Relaxed structures: P-3m1 CaCd2P2(0001) on P63/mmc BN(0001)

1 cell of CaCd2P2(0001) on 3 of BN(0001), with [2-1-10] along [1-100]; the film is strained by +1.3% and +1.3% in the plane and −0.9% along its normal. The learned potential PET-MAD placed the film on the substrate, for up to three pairs of terminations. DFT then relaxed up to 6 Å on each side of the interface, with the rest of the substrate held and the rest of the film rigid, and the same atoms of each slab alone.

The interface (18 B, 4 Ca, 8 Cd, 18 N and 8 P atoms), relaxed in r2SCAN+rVV10:
56
Lattice="0 4.3341 0 -3.7534 -2.1671 0 0 0 60.48" pbc="T T F"
B -3.737 -0.722 7.692
N -3.737 0.723 7.691
N -1.235 0.723 7.691
B -2.486 1.445 7.692
N -2.486 2.89 7.691
B -1.234 3.612 7.692
B -1.261 0.713 11.015
N -2.512 1.436 11.015
N -0.01 1.436 11.015
B -2.512 2.88 11.015
B -0.01 2.88 11.015
N -1.261 3.603 11.015
N -2.502 -1.445 14.383
B -1.251 -0.722 14.383
N -1.251 0.722 14.383
B -2.502 1.445 14.383
B 0 1.445 14.383
N 0 2.889 14.383
B -2.502 -1.445 17.619
N -1.251 -0.722 17.619
B -1.251 0.722 17.619
N -2.502 1.445 17.619
N 0 1.445 17.619
B 0 2.889 17.619
N -2.494 -1.426 20.968
B -3.745 -0.703 20.97
B -1.243 -0.703 20.967
N -3.745 0.742 20.968
N -1.243 0.741 20.968
B -2.494 1.464 20.968
B -2.502 -1.386 24.316
N -3.748 -0.662 24.266
B -3.745 0.778 24.316
B -1.244 0.787 24.316
N -2.497 1.504 24.316
N -1.246 -0.662 24.355
Cd -1.241 -0.666 27.409
P -3.745 -0.67 27.968
Ca -2.49 1.502 29.732
P -1.237 -0.662 31.387
Cd -3.741 -0.666 32.224
Cd -1.237 -0.665 34.151
P -3.739 -0.665 34.995
Ca -2.49 1.502 36.664
P -1.239 -0.663 38.333
Cd -3.741 -0.666 39.175
Cd -1.237 -0.665 41.102
P -3.739 -0.665 41.946
Ca -2.49 1.502 43.615
P -1.239 -0.663 45.285
Cd -3.741 -0.666 46.126
Cd -1.237 -0.665 48.053
P -3.739 -0.664 48.875
Ca -2.488 1.503 50.519
P -1.24 -0.662 52.292
Cd -3.741 -0.662 52.797

The strained slab of P-3m1 CaCd2P2(0001) alone (4 Ca, 8 Cd and 8 P atoms), relaxed in r2SCAN+rVV10:
20
Lattice="0 4.3341 0 -3.7534 -2.1671 0 0 0 38.4" pbc="T T F"
Cd -1.239 -0.667 6.506
P -3.744 -0.671 7.036
Ca -2.489 1.501 8.796
P -1.234 -0.662 10.457
Cd -3.739 -0.666 11.286
Cd -1.235 -0.665 13.212
P -3.737 -0.665 14.057
Ca -2.487 1.502 15.726
P -1.236 -0.663 17.395
Cd -3.739 -0.666 18.237
Cd -1.235 -0.665 20.164
P -3.737 -0.665 21.008
Ca -2.487 1.502 22.677
P -1.236 -0.663 24.346
Cd -3.739 -0.666 25.188
Cd -1.235 -0.665 27.115
P -3.736 -0.664 27.937
Ca -2.485 1.503 29.581
P -1.237 -0.662 31.354
Cd -3.739 -0.662 31.859
